Relaxed structures: amorphous Fe52B24Co24

A learned potential made each cell by melting and quenching, and DFT then relaxed it at 0 K.

A cell of the glass, with its volume free (24 B, 24 Co and 52 Fe atoms), relaxed in r2SCAN:
100
Lattice="10.0265 0 0 0 10.0265 0 0 0 10.0265" pbc="T T T"
Fe 3.224 4.671 0.167
Fe 6.068 1.704 0.33
Fe 9.248 5.533 0.253
B 8 2.137 0.522
Fe 0.438 7.852 0.575
B 5.504 4.419 0.698
B 6.525 9.693 0.705
B 1.579 3.548 0.782
Fe 5.106 8.029 0.791
B 1.258 5.36 0.867
Co 2.793 9.071 0.927
Co 6.901 5.994 1.246
Co 4.13 2.835 1.27
Fe 2.713 6.784 1.356
Co 4.77 0.219 1.725
Fe 2.065 1.677 1.692
B 8.676 6.999 1.69
B 1.013 9.763 1.739
Fe 9.614 1.365 1.976
Fe 7.609 3.398 2.01
Fe 4.621 5.673 2.088
Fe 7.325 0.938 2.319
Fe 0.092 3.731 2.3
B 8.521 5.274 2.311
Fe 6.945 8.566 2.346
Fe 9.26 8.84 2.433
B 5.65 2.079 2.503
Fe 2.433 4.443 2.493
Fe 0.415 6.224 2.769
B 5.995 6.902 3.029
Fe 1.718 8.219 3.001
B 4.034 1.656 3.074
Fe 4.245 8.11 3.153
B 2.982 6.291 3.342
Fe 4.592 3.613 3.526
Fe 6.544 4.966 3.469
Co 3.034 0.068 3.635
B 8.555 2.336 3.592
Fe 0.72 0.331 3.735
Fe 8.089 6.722 3.755
Co 5.528 0.306 3.946
Co 2.39 2.519 3.929
Co 8.767 4.278 4.188
B 8.153 8.597 4.205
Co 6.625 2.58 4.344
Co 1.221 4.628 4.493
Fe 8.272 0.453 4.585
Co 0.025 8.2 4.724
Co 6.26 8.283 4.697
Fe 0.201 2.33 4.808
Fe 4.857 6.307 4.784
Co 2.142 6.906 4.993
B 1.858 9.162 5.138
B 5.595 4.353 5.167
B 1.927 0.973 5.314
Fe 3.383 4.443 5.41
Fe 3.981 1.489 5.499
Co 9.649 6.115 5.625
Fe 3.953 8.873 5.728
Co 7.405 5.242 5.884
B 9.926 4.018 5.96
Fe 8.268 2.515 6.133
Fe 0.151 0.13 6.18
Fe 6.256 0.449 6.208
Co 8.273 8.026 6.33
Fe 1.794 2.838 6.58
Fe 5.633 2.847 6.557
Co 1.372 5.389 6.844
Fe 5.924 7.679 6.942
Co 5.374 5.189 7.023
Fe 3.559 6.6 6.951
Fe 1.56 8.038 6.956
B 4.462 0.21 7.385
Co 2.358 0.355 7.379
Co 8.153 0.006 7.455
B 3.798 1.992 7.633
B 6.973 4.038 7.675
Fe 9.043 4.262 7.838
Co 3.264 4.357 7.833
Fe 0.023 1.718 7.931
Co 9.606 6.652 8.136
B 5.446 1.45 8.176
Fe 7.466 2.075 8.399
Fe 7.322 6.137 8.392
Fe 3.937 8.422 8.432
Fe 10.001 8.981 8.403
Co 6.15 9.688 8.778
Fe 5.048 3.343 8.935
Fe 1.07 4.511 8.939
Fe 2.103 6.766 9.043
B 5.98 7.713 8.982
B 2.038 8.976 8.987
Fe 2.325 2.449 9.157
Fe 4.914 6.01 9.283
Fe 3.833 0.679 9.491
Co 7.273 4.066 9.73
Fe 1.034 0.516 9.861
Fe 7.868 7.975 9.929
Fe 8.488 0.241 9.974
Fe 9.749 2.824 9.998

A cell of the glass, with its volume free (24 B, 24 Co and 52 Fe atoms), relaxed in r2SCAN:
100
Lattice="10.0296 0 0 0 10.0296 0 0 0 10.0296" pbc="T T T"
Co 6.936 9.738 0.157
B 7.528 4.991 0.336
Co 7.494 7.143 0.416
Fe 8.117 1.918 0.481
B 0.409 2.201 0.46
Fe 1.804 4.58 0.536
Fe 1.149 7.051 0.517
Fe 9.257 8.777 0.701
Co 3.459 7.201 0.832
Fe 6.125 3.467 0.953
Fe 4.315 0.007 1.101
Fe 2.584 2.288 1.239
B 5.271 6.765 1.322
B 6.351 1.083 1.541
B 8.071 3.976 1.621
Fe 9.301 5.911 1.795
Co 0.314 0.738 1.856
Fe 4.094 4.798 1.915
Fe 2.269 9.057 1.935
Fe 6.61 5.613 2.205
Fe 6.077 8.385 2.226
Fe 8.035 0.001 2.324
Co 4.755 2.156 2.26
Fe 9.789 3.114 2.267
B 8.057 7.715 2.513
Co 1.992 6.587 2.583
Co 7.374 2.328 2.842
Co 1.658 4.358 2.921
Fe 0.101 8.321 2.926
B 4.215 8.986 2.97
B 5.839 3.712 3.072
Co 4.331 6.939 3.211
Fe 5.803 0.404 3.508
B 1.326 9.998 3.57
Fe 1.643 2.105 3.696
B 9.974 5.095 3.738
Fe 7.96 4.525 3.772
Co 3.42 0.564 3.904
Co 3.7 3.288 3.935
B 3.137 5.375 3.926
Fe 9.566 0.982 4.074
Co 6.666 6.849 4.162
B 0.112 3.435 4.339
Fe 2.554 8.415 4.348
Fe 8.918 6.81 4.447
Fe 7.748 8.982 4.393
B 7.51 1.01 4.458
Fe 5.191 5.025 4.461
Fe 1.22 6.497 4.789
Co 5.961 2.493 4.852
Co 5.056 8.607 4.87
B 1.702 0.512 5.214
Fe 8.326 2.736 5.194
B 4.841 0.887 5.307
Fe 0.309 8.953 5.293
Fe 1.95 4.192 5.363
B 5.364 6.721 5.692
Fe 9.496 4.893 5.937
Fe 3.431 6.232 5.879
Fe 2.982 2.032 5.995
Fe 0.552 2.302 6.084
Fe 6.987 4.544 6.201
B 8.486 8.619 6.249
Fe 8.691 0.691 6.412
Co 4.53 3.816 6.405
Fe 6.426 9.737 6.435
Fe 7.21 7.033 6.481
Fe 3.66 9.784 6.57
B 7.038 2.36 6.715
B 1.444 5.77 6.773
Fe 1.963 7.938 6.892
Fe 9.677 7.041 7.002
Fe 5.136 1.752 7.218
B 0.787 4.037 7.225
Co 4.901 7.963 7.346
B 9.777 9.165 7.288
Fe 1.446 0.366 7.383
Co 5.232 5.629 7.546
Fe 8.814 3.149 7.697
Co 2.719 4.367 7.703
Fe 7.209 1.066 8.303
Fe 7.956 5.639 8.447
Fe 8.029 8.54 8.367
B 5.113 9.954 8.379
Co 6.544 3.559 8.495
B 6.464 7.038 8.491
Fe 3.08 6.467 8.635
Co 3.338 1.318 8.697
Fe 1.36 2.68 8.707
Fe 0.531 5.524 8.667
Co 0.686 8.419 8.835
Fe 9.546 0.773 8.904
Co 3.201 8.939 8.956
Fe 4.116 3.723 9.393
B 9.271 7.039 9.38
Fe 5.321 8.156 9.703
Fe 5.395 1.61 9.766
Co 5.603 5.574 9.841
Co 9.297 3.856 9.901
Fe 1.607 0.309 10.005

A cell of the glass, with its volume free (24 B, 24 Co and 52 Fe atoms), relaxed in r2SCAN:
100
Lattice="10.0288 0 0 0 10.0288 0 0 0 10.0288" pbc="T T T"
Co 9.946 1.051 0.037
B 8.298 5.18 0.03
Co 8.56 3.198 0.158
Fe 2.326 1.98 0.306
Fe 6.258 2.321 0.416
B 0.734 7.096 0.681
B 1.823 3.982 0.945
B 7.194 8.349 0.876
B 5.195 4.213 1.159
Co 1.228 9.236 1.208
Fe 9.966 5.085 1.299
Fe 3.035 7.342 1.292
Fe 3.734 9.833 1.345
Co 5.56 6.334 1.378
Co 8.446 6.821 1.392
Fe 6.167 0.061 1.687
Fe 0.445 2.682 1.684
Co 8.276 1.529 1.796
Fe 7.176 4.561 1.793
Fe 4.347 2.3 1.92
Fe 3.32 4.997 1.966
B 0.158 0.731 2.198
Fe 8.695 9.274 2.173
B 2.338 3.051 2.314
Co 2.138 1.028 2.601
Fe 0.523 7.407 2.629
Co 6.75 7.951 2.95
B 4.953 8.838 2.982
Co 6.54 2.14 3.097
Fe 8.87 3.521 3.056
B 2.409 6.562 3.19
Fe 5.044 4.242 3.271
Fe 1.197 4.625 3.338
Co 2.875 8.686 3.29
B 6.401 5.922 3.377
Co 4.391 0.615 3.603
Fe 4.494 6.848 3.58
Fe 8.666 5.987 3.722
Fe 0.598 9.593 3.898
Fe 0.718 2.106 4.25
Fe 3.082 2.687 4.164
Fe 6.592 0.102 4.408
B 5.103 2.389 4.428
B 2.583 0.466 4.487
Fe 7.013 4.168 4.543
Fe 8.52 8.339 4.626
Fe 8.437 1.95 4.775
Fe 3.05 5.354 4.76
Fe 0.962 6.744 4.76
B 5.257 5.372 4.951
Fe 4.919 8.587 5.225
Fe 9.634 4.291 5.332
Fe 6.735 6.767 5.323
B 9.898 0.692 5.632
Co 2.59 8.629 5.606
Fe 1.769 3.702 5.926
Fe 4.186 1.034 6.048
Co 6.404 2.142 5.96
Fe 4.358 3.674 5.972
B 7.992 5.249 6.016
Fe 0.227 8.741 6.079
B 6.846 8.735 6.065
B 7.934 3.437 6.321
Fe 1.803 0.801 6.437
Fe 8.105 0.29 6.454
Fe 4.221 6.306 6.568
Co 9.412 6.507 6.558
Fe 9.876 2.445 6.946
Fe 6.217 4.728 6.925
Fe 1.825 6.776 7.055
B 0.512 4.86 7.264
Co 5.944 0.052 7.392
B 7.518 6.287 7.385
Co 5.9 7.558 7.478
B 1.678 8.915 7.459
Fe 8.151 8.285 7.695
Fe 3.83 8.746 7.655
Co 2.591 4.768 7.808
Co 2.954 2.39 7.879
B 0.195 7.987 7.949
Fe 9.899 0.117 7.971
Fe 5.275 2.496 8.043
Fe 8.574 4.539 7.995
Fe 7.674 2.228 8.107
B 4.545 4.529 8.053
B 1.125 1.715 8.468
Fe 2.253 0.116 9.026
Fe 9.857 6.234 9.018
Fe 0.76 3.619 9.112
Fe 4.238 6.468 9.162
Co 1.824 7.862 9.215
Fe 6.309 4.537 9.393
Co 7.142 6.76 9.422
Co 4.556 0.833 9.463
Fe 7.609 0.189 9.559
Co 5.639 8.689 9.606
B 3.635 8.605 9.721
Co 3.823 3.776 9.814
Co 2.012 5.628 9.946
Fe 9.345 8.505 9.886

A cell of the glass, with its volume free (24 B, 24 Co and 52 Fe atoms), relaxed in r2SCAN:
100
Lattice="10.0253 0 0 0 10.0253 0 0 0 10.0253" pbc="T T T"
Fe 8.567 3.548 0.111
Co 7.494 8.526 0.085
Co 4.211 5.871 0.341
Fe 4.684 3.509 0.463
Fe 6.562 5.108 0.645
Fe 7.222 1.069 0.834
Fe 4.078 8.25 0.918
B 8.916 5.421 0.993
B 2.275 6.531 0.951
B 7.753 6.767 0.997
Fe 9.676 7.447 1.121
B 0.385 9.348 1.111
Fe 9.675 1.334 1.338
B 1.515 2.36 1.335
Co 2.366 4.31 1.271
Co 4.707 0.729 1.389
B 6.09 9.246 1.504
Fe 2.246 0.264 1.599
Fe 9.92 3.716 2.139
Fe 5.949 7.039 2.062
Fe 7.152 3.231 2.177
Fe 8.201 9.145 2.266
Fe 3.399 2.426 2.481
Fe 0.856 5.873 2.529
Fe 1.752 8.077 2.489
Co 4.678 4.395 2.613
Fe 3.506 6.365 2.684
Co 8.275 5.772 2.819
Co 4.576 8.851 3.144
Co 0.261 9.756 3.196
Fe 8.468 1.568 3.429
Fe 1.121 1.917 3.387
Fe 6.459 0.276 3.464
B 4.431 0.966 3.473
Co 2.201 4.2 3.652
Co 9.318 7.606 3.732
Fe 6.343 5.287 3.94
Fe 2.629 0.003 4.048
Co 5.638 2.603 4.06
B 3.019 7.985 4.091
Fe 8.44 3.767 4.497
Fe 6.932 7.936 4.574
Co 0.125 5.594 4.814
Fe 4.765 6.96 4.827
B 8.086 6.042 4.866
Fe 2.325 6.247 4.876
Fe 3.132 2.274 5.074
Co 1.035 8.282 5.088
Fe 8.734 9.695 5.071
Fe 4.425 4.51 5.226
Co 0.624 3.233 5.32
Fe 4.811 0.32 5.417
B 9.239 1.802 5.458
Co 0.887 0.678 5.566
B 6.745 9.691 5.636
B 2.328 4.259 5.705
Fe 7.263 1.614 5.796
B 2.798 0.416 6.083
Co 6.746 3.927 6.088
Fe 3.291 8.332 6.123
Co 8.858 7.453 6.206
Co 6.634 6.233 6.514
Co 5.102 2.426 6.706
Fe 8.842 5.232 6.71
B 9.99 8.95 6.738
Fe 5.553 8.535 6.871
B 3.388 3.745 6.978
Fe 3.034 5.848 7.041
B 4.763 6.709 7.047
Fe 9.117 2.971 7.23
B 5.97 0.557 7.267
Fe 1.963 2.116 7.361
Fe 1.069 4.596 7.381
Fe 1.005 7.075 7.433
Fe 9.564 0.751 7.517
Fe 7.725 9.191 7.54
Fe 1.767 9.426 7.612
Fe 3.876 0.501 7.793
Fe 5.049 4.773 8
Fe 7.382 1.753 8.312
B 3.907 2.742 8.3
Co 7.262 4.375 8.359
Fe 3.686 7.917 8.488
B 9.429 4.537 8.582
Fe 6.01 6.922 8.918
Co 9.676 8.5 8.862
Fe 2.771 4.279 8.979
Fe 8.444 6.407 8.961
B 2.406 6.383 9.101
Co 5.344 1.725 9.19
Fe 5.57 9.466 9.276
B 8.577 0.127 9.448
B 9.181 1.737 9.378
Fe 0.994 0.585 9.513
Co 0.774 3.047 9.506
B 3.179 9.763 9.622
Fe 2.969 1.907 9.918
Fe 0.649 5.559 9.899
Co 1.753 8.225 9.944
B 6.634 3.05 9.997
